Relaxed surfaces of BiAlTeO6 (Pna21)

Miller indices refer to the conventional cell with roughly a = 10.8 Å, b = 5.2 Å, c = 7.3 Å. A slab's termination, or an adsorbate's site, needn't be the most stable one. Unless it was free, the lattice is the bulk crystal's, which may come from another functional.

A (110) slab (12 Al, 12 Bi, 72 O and 12 Te atoms), relaxed in r2SCAN:
108
Lattice="7.4141 0 0 0 11.892 0 0 0 29.567" pbc="T T F"
O 0.479 5.66 7.197
Bi 1.804 1.749 7.966
O 6.873 10.494 8.089
Bi 5.727 8.418 8.163
O 5.52 6.235 8.601
O 7.207 1.392 8.775
O 3.877 1.428 8.865
Te 0.072 5.776 8.936
O 0.197 7.818 9.001
O 3.52 7.809 9.023
O 1.89 11.732 8.999
O 4.116 4.115 9.303
Al 3.83 5.888 9.306
O 7.063 4.025 9.384
O 1.963 5.604 9.575
Te 7.284 11.497 9.569
Al 3.636 11.725 9.835
O 1.849 2.676 9.865
O 5.441 11.508 10.138
Al 7.362 2.618 10.432
Te 3.759 2.685 10.407
O 5.567 8.623 10.363
O 3.263 10.173 10.691
O 0.375 10.105 10.772
O 7.198 6.318 10.907
Al 0.058 8.27 10.858
Te 3.681 8.34 10.87
O 5.562 2.372 10.955
O 0.203 0.786 11.139
O 4.011 6.387 11.051
O 3.408 0.932 11.291
O 1.865 7.923 11.294
Bi 1.801 5.621 11.833
O 0.425 3.444 12.024
O 3.341 3.603 11.999
Bi 5.547 0.549 12.395
Bi 1.766 11.277 12.517
O 7.038 8.191 12.736
O 4.142 8.37 12.711
Bi 5.591 6.144 12.893
O 5.57 3.845 13.452
O 7.145 10.942 13.597
O 3.93 10.984 13.635
O 0.248 5.408 13.838
O 3.478 5.472 13.818
O 1.829 9.388 13.845
Te 7.412 3.448 13.868
Al 3.729 3.487 13.855
O 7.03 1.598 14.069
O 4.117 1.686 14.101
O 1.865 3.187 14.326
Te 7.373 9.133 14.331
Al 3.723 9.179 14.292
O 1.83 0.294 14.688
O 5.537 9.067 14.879
Te 3.666 0.228 15.236
O 5.572 6.174 15.241
Al 0.016 0.182 15.275
O 0.41 7.675 15.466
O 3.323 7.763 15.498
O 7.185 3.889 15.749
O 3.955 3.953 15.729
Al 0.022 5.874 15.712
Te 3.705 5.913 15.699
O 5.536 11.865 15.722
O 0.223 10.269 15.932
O 3.438 10.311 15.97
O 1.863 5.516 16.115
Bi 1.884 3.217 16.674
O 3.331 1.17 16.831
O 0.435 0.991 16.856
Bi 5.473 9.976 17.05
Bi 1.84 8.812 17.172
O 4.132 5.917 17.543
O 7.049 5.758 17.568
Bi 5.508 3.74 17.734
O 5.572 1.438 18.274
O 7.116 8.429 18.276
O 3.91 8.575 18.428
O 0.304 2.974 18.516
O 1.855 6.989 18.612
Te 7.388 1.021 18.697
Al 3.765 1.091 18.709
O 3.491 3.043 18.66
O 4.082 11.148 18.795
O 6.97 11.08 18.876
Al 3.655 6.743 19.135
O 1.86 0.738 19.204
Te 0.052 6.676 19.16
O 1.734 9.745 19.429
O 5.556 6.685 19.702
Al 7.343 9.528 19.732
O 5.67 3.757 19.992
Te 3.577 9.756 19.998
O 3.356 5.336 20.183
Al 0.123 3.473 20.261
O 0.409 5.246 20.264
O 7.227 1.552 20.544
O 3.904 1.543 20.566
Te 3.779 3.585 20.631
O 5.597 9.521 20.568
O 0.17 7.933 20.702
O 3.5 7.969 20.792
O 1.813 3.126 20.966
Bi 2.02 0.943 21.404
O 3.166 10.759 21.478
Bi 5.511 7.612 21.601
O 4.186 3.701 22.37

A (110) slab (12 Al, 12 Bi, 72 O and 12 Te atoms), relaxed in r2SCAN:
108
Lattice="7.4141 0 0 0 11.892 0 0 0 28.6022" pbc="T T F"
Bi 1.853 4.046 7.473
O 7.007 0.991 7.642
Bi 5.392 11.357 7.573
O 4.098 1.013 7.694
O 5.568 8.54 8.051
O 3.897 3.817 8.337
O 7.206 3.802 8.301
O 0.207 10.137 8.542
O 1.842 2.241 8.584
O 3.509 10.113 8.555
O 7.048 6.443 8.784
O 4.041 6.504 8.828
Al 3.86 8.272 8.809
Te 7.317 8.277 8.77
O 1.825 7.961 8.928
Al 3.775 2.004 9.099
Te 7.347 2.028 9.126
O 1.842 5.053 9.347
O 5.544 2.016 9.768
Te 3.754 5.01 9.895
Al 7.384 5.002 9.907
O 5.544 11.013 9.871
O 0.432 0.613 10.306
O 3.287 0.659 10.345
O 5.578 4.803 10.428
Al 0.047 10.725 10.398
Te 3.672 10.711 10.4
O 4.001 8.719 10.57
O 7.117 8.715 10.591
O 0.244 3.222 10.684
O 3.47 3.256 10.727
O 1.856 10.245 10.821
O 0.408 5.89 11.499
O 3.328 5.941 11.508
Bi 1.901 7.944 11.463
Bi 5.556 2.929 11.861
Bi 1.854 1.808 11.995
O 7.03 10.635 12.248
O 4.124 10.684 12.26
Bi 5.565 8.641 12.488
O 5.561 6.269 12.958
O 3.96 1.478 13.146
O 7.167 1.478 13.118
O 0.269 7.823 13.348
O 3.447 7.844 13.338
O 1.851 11.791 13.349
Al 3.752 5.856 13.364
Te 7.386 5.863 13.352
O 7.043 4.034 13.597
O 4.111 4.083 13.646
O 1.848 5.62 13.801
Al 3.74 11.573 13.832
Te 7.399 11.57 13.843
O 1.857 2.706 14.217
O 5.564 11.462 14.386
Al 0.033 2.596 14.77
Te 3.692 2.599 14.759
O 5.555 8.549 14.801
O 0.404 10.086 14.956
O 3.336 10.135 15.006
Al 0.045 8.313 15.239
O 5.558 2.377 15.253
O 3.976 6.346 15.254
O 7.154 6.324 15.264
Te 3.679 8.305 15.25
O 0.253 0.799 15.456
O 3.46 0.799 15.484
O 1.854 7.899 15.644
Bi 1.857 5.528 16.114
O 0.416 3.485 16.342
O 3.323 3.534 16.354
Bi 5.561 0.469 16.607
Bi 1.849 11.24 16.741
Bi 5.608 6.225 17.139
O 7.035 8.228 17.094
O 4.115 8.279 17.103
O 5.563 3.923 17.781
O 3.951 10.946 17.918
O 7.177 10.913 17.875
O 0.294 5.449 18.032
O 3.41 5.454 18.011
Al 3.754 3.444 18.204
Te 7.379 3.458 18.202
O 1.871 9.365 18.174
O 6.994 1.618 18.257
O 4.139 1.663 18.296
O 1.837 3.156 18.731
Te 0.047 9.159 18.707
Al 3.677 9.167 18.695
O 1.837 0.261 18.834
O 5.549 9.116 19.255
Te 3.64 0.249 19.476
Al 0.068 0.273 19.503
O 5.532 6.208 19.674
Al 0.153 5.897 19.794
Te 3.61 5.892 19.832
O 0.334 7.665 19.774
O 3.341 7.725 19.818
O 5.55 0.036 20.019
O 7.216 4.056 20.047
O 3.915 4.032 20.06
O 0.19 10.352 20.266
O 3.499 10.367 20.301
O 1.861 5.629 20.551
O 0.391 1.264 20.908
O 3.3 1.285 20.96
Bi 1.685 2.812 21.029
Bi 5.56 10.123 21.129

A (100) slab (4 Al, 4 Bi, 24 O and 4 Te atoms), relaxed in r2SCAN:
36
Lattice="5.3466 0 0 0 7.4141 0 0 0 25.5536" pbc="T T F"
O 1.232 3.935 7.22
O 3.956 3.47 7.827
Bi 2.849 5.234 7.955
O 0.513 1.634 8.586
Te 0.25 3.491 8.735
O 5.07 5.829 8.674
Al 0.293 7.407 9.251
O 1.926 4.126 9.696
O 1.972 7.026 9.759
O 4.722 3.407 10.468
O 4.611 0.451 10.611
O 2.393 1.877 11.218
Al 2.979 3.768 11.193
Te 2.921 0.009 11.331
O 3.491 5.597 11.435
Bi 0.325 1.979 12.298
O 1.533 3.991 12.482
O 1.437 7.206 12.572
O 3.909 3.499 12.982
O 3.813 0.284 13.072
Bi 5.022 5.686 13.255
O 1.855 1.89 14.118
Te 2.426 3.716 14.223
O 2.953 5.584 14.335
Al 2.368 0.061 14.361
O 0.736 4.158 14.943
O 0.624 7.115 15.086
O 3.374 3.319 15.795
O 3.421 0.419 15.857
Al 5.053 3.7 16.303
Te 5.097 7.198 16.818
O 0.276 2.121 16.88
O 4.834 5.341 16.967
Bi 2.498 1.527 17.598
O 1.39 7.177 17.726
O 4.114 0.228 18.333

A (010) slab (8 Al, 8 Bi, 48 O and 8 Te atoms), relaxed in r2SCAN:
72
Lattice="7.4141 0 0 0 10.6223 0 0 0 27.1447" pbc="T T F"
Bi 1.854 4.901 7.503
O 4.114 7.722 7.597
O 3.836 5.028 8.414
O 7.205 5.009 8.41
O 1.73 6.664 8.654
O 6.842 2.158 8.989
Te 3.799 6.975 9.189
O 1.865 3.678 9.284
Al 0.067 6.658 9.525
O 5.649 6.822 9.805
Te 7.274 3.704 9.883
Bi 5.677 0.363 9.98
Al 3.645 4.098 10.013
O 0.43 8.194 10.335
O 3.387 8.382 10.309
O 5.447 3.999 10.382
O 0.239 5.416 10.831
O 3.422 5.745 10.769
O 0.219 0.195 11.016
O 3.522 0.299 10.968
O 5.592 9.265 11.442
O 3.29 3.101 11.499
O 0.399 3.001 11.555
O 5.59 1.523 11.872
Te 0.048 9.081 11.913
Al 3.716 9.129 11.917
Bi 5.506 5.899 11.998
Te 3.686 1.508 12.433
Al 0.054 1.474 12.477
O 1.881 9.08 12.518
Bi 1.81 4.864 12.628
O 1.863 1.323 13.002
O 7.056 7.534 12.965
O 4.153 7.647 13.047
O 3.977 10.416 13.387
O 7.19 10.356 13.422
O 7.19 5.045 13.723
O 3.977 5.105 13.758
O 4.153 2.336 14.097
O 1.863 6.634 14.143
O 7.056 2.223 14.179
Bi 1.81 10.175 14.517
O 1.881 3.769 14.627
Al 0.054 6.786 14.668
Te 3.686 6.819 14.711
Bi 5.506 0.588 15.147
Te 0.048 3.77 15.231
Al 3.716 3.818 15.227
O 5.59 6.835 15.272
O 0.399 8.312 15.59
O 3.29 8.413 15.646
O 5.592 3.954 15.702
O 0.219 5.507 16.128
O 3.522 5.61 16.177
O 0.239 0.105 16.313
O 3.422 0.434 16.376
O 0.43 2.883 16.809
O 3.387 3.07 16.836
O 5.447 9.31 16.763
Al 3.645 9.409 17.131
Bi 5.677 5.674 17.165
O 5.649 1.511 17.34
Te 7.274 9.015 17.262
Al 0.067 1.347 17.62
O 1.865 8.989 17.86
Te 3.799 1.664 17.955
O 6.842 7.469 18.155
O 1.73 1.352 18.491
O 3.836 10.339 18.731
O 7.205 10.32 18.734
O 4.114 2.41 19.548
Bi 1.854 10.212 19.642
